Relaxed point defects in ZnO (Fm-3m)

Each is one defect in a periodic cell, named by the atoms that it adds and removes. Nearby atoms may have rearranged, and its site needn't be the most stable one. Unless it was free, the lattice is the bulk crystal's, which may come from another functional.

N in place of one O atom (NO35Zn36, charge +1, atomic moments summing to 1.7 μB), loosely relaxed in r2SCAN:
72
Lattice="0 -4.2675 8.5351 8.5351 0 4.2675 -4.2675 8.5351 0" pbc="T T T"
O 0.019 0.01 2.135
Zn 2.142 -0.028 2.145
Zn -0.014 2.142 2.132
N 2.134 2.135 2.133
Zn -2.137 4.269 2.132
O -0.012 4.279 2.133
O -2.133 6.425 2.137
Zn 0 6.401 2.133
O 2.14 4.264 4.25
O -0.003 -2.132 4.277
Zn -0.005 -0.002 4.277
O 2.135 -0.019 4.286
Zn 4.275 -0.006 4.277
O 6.403 -0.013 4.266
O 0.003 2.136 4.263
Zn 2.138 2.127 4.278
O 4.286 2.129 4.284
Zn 6.402 2.134 4.267
O -2.135 4.276 4.267
Zn -0.006 4.272 4.273
Zn 4.277 4.266 4.276
Zn -2.132 6.394 4.273
O 0.001 6.397 4.278
Zn 2.136 6.406 4.266
O 4.267 6.402 4.268
Zn -0.002 -2.129 6.398
O 2.132 -2.145 6.431
O -0.008 0.004 6.399
Zn 2.134 0 6.401
O 4.275 -0.002 6.404
Zn 6.398 -0.004 6.404
O -2.145 2.142 6.398
Zn 0 2.136 6.403
O 2.135 2.146 6.371
Zn 4.269 2.131 6.404
O 6.432 2.126 6.4
Zn -2.135 4.269 6.396
O 0 4.268 6.401
Zn 2.136 4.266 6.406
O 4.282 4.268 6.405
Zn 0 6.4 6.399
O 2.146 6.394 6.404
Zn 4.273 6.393 6.403
O -0.018 -2.128 8.518
Zn 2.13 -2.126 8.524
O 4.264 -2.136 8.54
Zn 6.407 -2.134 8.538
O -2.136 0.014 8.536
Zn -0.008 0.007 8.525
O 2.13 0.02 8.516
Zn 4.271 0.004 8.525
O 6.401 0 8.535
Zn -2.137 2.129 8.536
O -0.002 2.139 8.524
Zn 2.132 2.142 8.529
O 4.271 2.133 8.525
Zn 6.396 2.135 8.533
Zn 0.006 4.265 8.528
O 2.135 4.26 8.535
Zn 4.268 4.268 8.535
O -2.139 4.271 8.552
Zn 4.282 -2.141 10.671
O 6.371 -2.125 10.669
Zn 2.124 0.03 10.657
O 4.249 -0.009 10.668
Zn 6.404 0.005 10.666
O 2.132 2.112 10.665
Zn 4.262 2.142 10.667
O 0.011 4.257 10.669
Zn 2.137 4.268 10.67
O 4.253 4.268 10.665
Zn 8.526 -4.265 12.794

N in place of one O atom (NO35Zn36, charge +3), loosely relaxed in r2SCAN:
72
Lattice="0 -4.2675 8.5351 8.5351 0 4.2675 -4.2675 8.5351 0" pbc="T T T"
O 0.046 0.09 2.136
Zn -2.168 4.261 2.124
O -2.13 6.386 2.115
Zn 0.012 6.375 2.137
Zn 2.18 0.012 2.168
Zn -0.146 2.13 2.157
O 0.048 4.172 2.158
Zn 2.183 4.247 2.19
N 2.678 2.133 2.653
O 3.673 2.126 3.69
Zn 4.235 -0.038 4.226
O 6.341 0.094 4.248
O -2.156 4.244 4.238
Zn 4.242 4.328 4.247
Zn -2.148 6.391 4.237
Zn -0.027 -0.036 4.258
O 2.094 -0.026 4.291
O -0.074 2.118 4.272
Zn 6.544 2.141 4.252
O 6.354 4.188 4.281
Zn -0.035 4.294 4.271
O 2.103 4.286 4.323
O -0.006 6.402 4.256
Zn 2.134 6.414 4.26
O 4.271 6.447 4.294
Zn 1.847 2.137 4.537
O 4.226 0.079 6.327
O 6.309 2.124 6.342
O 4.232 4.194 6.328
O 2.149 -2.161 6.352
Zn 0.032 -2.138 6.363
O 0.006 -0.018 6.421
Zn 2.131 -0.038 6.412
Zn 6.369 0.015 6.376
O -0.001 4.239 6.405
Zn -2.126 4.261 6.392
Zn 2.13 4.303 6.422
Zn 0.014 6.396 6.352
Zn 4.281 6.426 6.381
O 2.137 6.456 6.362
Zn -0.064 2.122 6.498
O 2.123 2.111 6.466
Zn 4.248 2.142 6.528
O -2.133 2.161 6.468
Zn 2.157 -2.144 8.402
Zn 6.467 -2.122 8.439
O 4.285 -2.112 8.452
Zn 4.275 0.036 8.525
O 6.387 0.013 8.522
Zn 0.02 4.224 8.517
O 2.146 4.285 8.529
Zn 4.266 4.277 8.546
O 4.261 6.383 8.481
Zn 0.042 -4.257 8.555
O 0.093 -2.13 8.594
O 2.185 -0.077 8.592
Zn 0.038 -0.019 8.569
Zn -2.128 2.145 8.574
O 0.011 2.075 8.572
Zn 2.129 2.124 8.593
Zn 6.373 2.139 8.575
O 4.264 2.151 8.581
O -2.081 4.342 8.604
Zn 4.544 -2.132 10.385
O 0.069 4.248 10.632
O 6.46 -2.115 10.671
O 4.335 0.025 10.674
Zn 6.433 0.041 10.691
O 2.147 2.101 10.689
Zn 4.278 2.144 10.698
Zn 2.173 4.234 10.674
O 4.275 4.295 10.7

N in place of one O atom (NO35Zn36, atomic moments summing to 0.8 μB), loosely relaxed in r2SCAN:
72
Lattice="0 -4.2675 8.5351 8.5351 0 4.2675 -4.2675 8.5351 0" pbc="T T T"
O -2.131 4.282 0.009
O -0.016 -0.038 2.139
Zn 0.023 2.12 2.128
N 2.133 2.129 2.134
Zn -2.131 4.254 2.134
O -0.004 4.284 2.133
O -2.135 6.416 2.138
Zn 0.001 6.398 2.133
O 0.002 8.512 2.133
Zn 2.126 -0.009 2.152
O 2.142 4.251 4.249
Zn -0.006 -0.009 4.271
O 2.134 -0.039 4.303
Zn 4.272 -0.009 4.277
O 6.399 -0.023 4.259
O -0.009 2.133 4.282
Zn 2.136 2.112 4.257
O 4.294 2.129 4.3
Zn 6.401 2.129 4.266
O -2.135 4.276 4.268
Zn -0.004 4.262 4.273
Zn 4.28 4.265 4.266
Zn -2.133 6.39 4.272
O 0.005 6.389 4.279
Zn 2.138 6.394 4.265
O 4.268 6.397 4.268
Zn 4.256 8.53 4.267
Zn -0.006 -2.135 6.398
O 2.132 -2.147 6.434
O -0.015 -0.001 6.397
Zn 2.134 -0.004 6.401
O 4.283 -0.007 6.405
Zn 6.404 -0.011 6.403
O -2.142 2.15 6.402
Zn -0.002 2.131 6.4
O 2.134 2.139 6.368
Zn 4.271 2.127 6.403
O 6.436 2.121 6.403
Zn -2.135 4.268 6.401
O 0 4.264 6.402
Zn 2.135 4.258 6.401
O 4.283 4.266 6.402
Zn 0.001 6.395 6.401
O 2.142 6.377 6.401
Zn 4.269 6.389 6.404
O -0.028 -2.134 8.501
Zn 2.13 -2.119 8.545
O 4.275 -2.141 8.52
Zn 6.4 -2.138 8.538
Zn -0.004 0.003 8.524
O 2.133 0.032 8.5
Zn 4.273 0 8.531
O 6.401 -0.004 8.534
Zn -2.137 2.133 8.537
O -0.005 2.14 8.523
Zn 2.133 2.137 8.529
O 4.274 2.137 8.516
Zn 6.402 2.128 8.532
Zn 0.004 4.266 8.53
O 2.134 4.25 8.533
Zn 4.267 4.264 8.534
O 8.529 -2.144 8.553
O -2.142 4.276 8.553
Zn 4.242 -2.127 10.673
O 6.364 -2.13 10.665
Zn 2.139 0 10.65
O 4.282 0.031 10.663
Zn 6.398 0.002 10.666
O 2.135 2.109 10.663
Zn 4.267 2.138 10.666
Zn 2.13 4.272 10.669
O 4.252 4.261 10.666

N in place of one O atom (NO35Zn36, charge +2, atomic moments summing to 0.8 μB), loosely relaxed in r2SCAN:
72
Lattice="0 -4.2675 8.5351 8.5351 0 4.2675 -4.2675 8.5351 0" pbc="T T T"
O 0.033 0.087 2.135
Zn -2.17 4.265 2.124
O -2.133 6.382 2.116
Zn 0.012 6.377 2.137
Zn 2.175 0.054 2.171
Zn -0.15 2.135 2.162
O 0.035 4.182 2.153
Zn 2.181 4.211 2.186
N 2.609 2.133 2.59
O 3.665 2.124 3.67
Zn 4.228 -0.026 4.214
O -2.153 4.248 4.242
Zn 4.229 4.308 4.235
Zn -2.145 6.397 4.233
Zn -0.021 -0.036 4.263
O 2.082 -0.041 4.302
O 6.347 0.097 4.254
O -0.069 2.125 4.262
Zn 6.552 2.14 4.251
O 6.352 4.181 4.282
Zn -0.029 4.297 4.274
O 2.094 4.298 4.337
O -0.009 6.402 4.256
Zn 2.129 6.409 4.262
O 4.272 6.446 4.295
Zn 1.858 2.143 4.542
O 4.232 0.087 6.323
O 6.308 2.128 6.34
O 4.237 4.191 6.325
Zn 0.014 6.403 6.347
O 2.144 -2.158 6.356
Zn 0.035 -2.14 6.367
O -0.001 -0.015 6.426
Zn 2.13 -0.031 6.406
Zn 6.367 0.014 6.374
O -0.002 4.247 6.417
Zn -2.125 4.264 6.395
Zn 2.133 4.301 6.423
Zn 4.285 6.428 6.379
O 2.137 6.457 6.374
Zn -0.051 2.125 6.491
O 2.129 2.108 6.476
Zn 4.245 2.144 6.532
O -2.121 2.166 6.464
Zn 2.166 -2.144 8.402
O 4.283 -2.106 8.459
Zn 6.461 -2.123 8.452
Zn 4.28 0.037 8.531
O 6.399 0.014 8.52
Zn 0.02 4.224 8.528
O 2.149 4.281 8.526
Zn 4.267 4.273 8.549
O 4.259 6.375 8.484
Zn 0.041 -4.26 8.555
O 0.103 -2.128 8.608
O 2.184 -0.075 8.579
Zn 0.037 -0.013 8.568
Zn -2.131 2.145 8.576
O 0.008 2.076 8.567
Zn 2.13 2.116 8.6
Zn 6.375 2.139 8.578
O 4.269 2.153 8.581
O -2.085 4.34 8.596
Zn 4.554 -2.141 10.395
O 0.079 4.225 10.629
O 6.477 -2.124 10.684
O 4.352 0.037 10.664
Zn 6.432 0.035 10.691
O 2.155 2.095 10.691
Zn 4.28 2.136 10.701
Zn 2.172 4.232 10.675
O 4.281 4.288 10.704

N in place of one O atom (NO71Zn72, charge -1), relaxed in r2SCAN:
144
Lattice="-8.5351 -6.4013 6.4013 -8.5351 -6.4013 -6.4013 8.5351 -6.4013 6.4013" pbc="T T T"
Zn -8.529 -6.397 -6.397
Zn -8.53 -8.534 -4.267
O -6.402 -8.517 -4.268
O -8.571 -6.44 -4.266
Zn -6.402 -6.332 -4.269
Zn -12.808 -10.669 -2.132
Zn -8.537 -10.669 -2.131
Zn -4.264 -10.669 -2.131
Zn -10.669 -8.536 -2.134
O -8.538 -8.542 -2.127
Zn -6.401 -8.534 -2.137
O -4.264 -8.541 -2.127
Zn -8.531 -6.398 -2.138
O -6.402 -6.441 -2.094
Zn -4.273 -6.397 -2.138
O -4.232 -4.268 -2.095
Zn -12.808 -12.798 0.004
O -6.4 -12.79 0.013
O -12.767 -10.669 -0.039
Zn -10.672 -10.669 0.003
O -8.539 -10.669 0.005
Zn -6.401 -10.669 0.004
O -4.262 -10.669 0.006
Zn -2.128 -10.669 0.004
O -10.667 -8.53 -0.005
Zn -8.536 -8.534 -0.001
O -6.401 -8.548 0.013
Zn -4.266 -8.534 -0.001
O -2.135 -8.53 -0.004
Zn 0.005 -8.539 0.004
O -8.539 -6.407 0.006
Zn -6.401 -6.398 -0.002
O -4.264 -6.407 0.006
Zn -2.134 -6.401 0
Zn -4.273 -4.268 -0.002
O -2.127 -4.267 0.01
Zn -0.003 -4.268 -0.003
Zn -2.134 -2.134 0.001
Zn -12.808 -14.934 2.134
Zn -8.538 -14.933 2.134
Zn -4.264 -14.933 2.134
O -12.767 -12.842 2.134
Zn -10.673 -12.799 2.133
O -8.539 -12.797 2.134
Zn -6.401 -12.798 2.134
O -4.263 -12.797 2.134
Zn -2.13 -12.799 2.134
Zn -12.872 -10.668 2.133
O -10.695 -10.669 2.133
Zn -8.55 -10.669 2.134
O -6.401 -10.669 2.134
Zn -4.253 -10.668 2.134
O -2.107 -10.669 2.135
Zn 0.07 -10.67 2.135
N 2.134 -10.669 2.134
Zn 2.134 -8.604 2.135
Zn -10.673 -8.538 2.133
O -8.54 -8.54 2.133
Zn -6.402 -8.54 2.133
O -4.263 -8.54 2.134
Zn -2.129 -8.538 2.134
O -0.036 -8.496 2.133
Zn -8.538 -6.404 2.133
O -6.401 -6.401 2.133
Zn -4.264 -6.404 2.133
O -2.141 -6.391 2.134
Zn 0.006 -6.403 2.133
O 2.134 -6.42 2.134
O -4.279 -4.267 2.134
Zn -2.134 -4.267 2.134
O 0.011 -4.268 2.134
Zn 2.134 -4.267 2.134
O -2.14 -2.144 2.135
Zn 2.133 -10.67 4.199
Zn -8.529 -17.07 4.269
O -6.401 -17.071 4.286
Zn -10.669 -14.937 4.267
O -8.539 -14.93 4.261
Zn -6.402 -14.939 4.269
O -4.264 -14.93 4.261
O -10.668 -12.807 4.272
Zn -8.537 -12.803 4.268
O -6.402 -12.789 4.255
Zn -4.267 -12.803 4.269
O -2.136 -12.807 4.272
Zn -10.675 -10.669 4.264
O -8.54 -10.668 4.262
Zn -6.402 -10.669 4.263
O -4.263 -10.668 4.262
Zn -2.13 -10.668 4.265
O -0.036 -10.668 4.306
O -10.668 -8.53 4.272
Zn -8.537 -8.534 4.268
O -6.402 -8.547 4.254
Zn -4.267 -8.533 4.268
O -2.136 -8.53 4.272
Zn 0.005 -8.54 4.264
O 2.135 -8.496 4.306
Zn 4.262 -8.539 4.263
O -8.538 -6.408 4.26
Zn -6.402 -6.398 4.269
O -4.265 -6.407 4.26
Zn -2.134 -6.401 4.267
O -0.002 -6.396 4.274
Zn 2.134 -6.403 4.265
O 4.271 -6.394 4.273
O -2.126 -4.268 4.257
O 2.135 -4.268 4.268
O -8.571 -17.07 6.362
O -6.401 -14.897 6.361
Zn -4.272 -14.94 6.406
O -8.538 -12.796 6.394
Zn -6.402 -12.804 6.405
O -4.264 -12.795 6.394
Zn -2.134 -12.802 6.401
O -6.402 -10.668 6.401
Zn -4.265 -10.668 6.398
O -2.141 -10.668 6.411
Zn 0.005 -10.669 6.4
O 2.134 -10.668 6.383
O -8.538 -8.542 6.395
Zn -6.402 -8.533 6.404
O -4.265 -8.541 6.394
Zn -2.134 -8.535 6.402
O -0.002 -8.529 6.408
Zn 2.134 -8.538 6.4
O 4.271 -8.528 6.408
O -6.402 -6.44 6.362
O -2.131 -6.406 6.396
Zn 0 -6.403 6.4
Zn 4.269 -6.402 6.4
O 6.401 -6.406 6.397
Zn -6.4 -17.07 6.47
O -4.232 -14.897 8.534
Zn -4.273 -12.804 8.534
O -2.127 -12.792 8.534
O -4.279 -10.668 8.535
Zn -2.134 -10.668 8.535
O 0.011 -10.669 8.535
Zn 2.134 -10.669 8.535
O -2.127 -8.545 8.535
O 2.134 -8.535 8.535
Zn -2.134 -12.802 10.668
O -2.14 -10.669 10.658
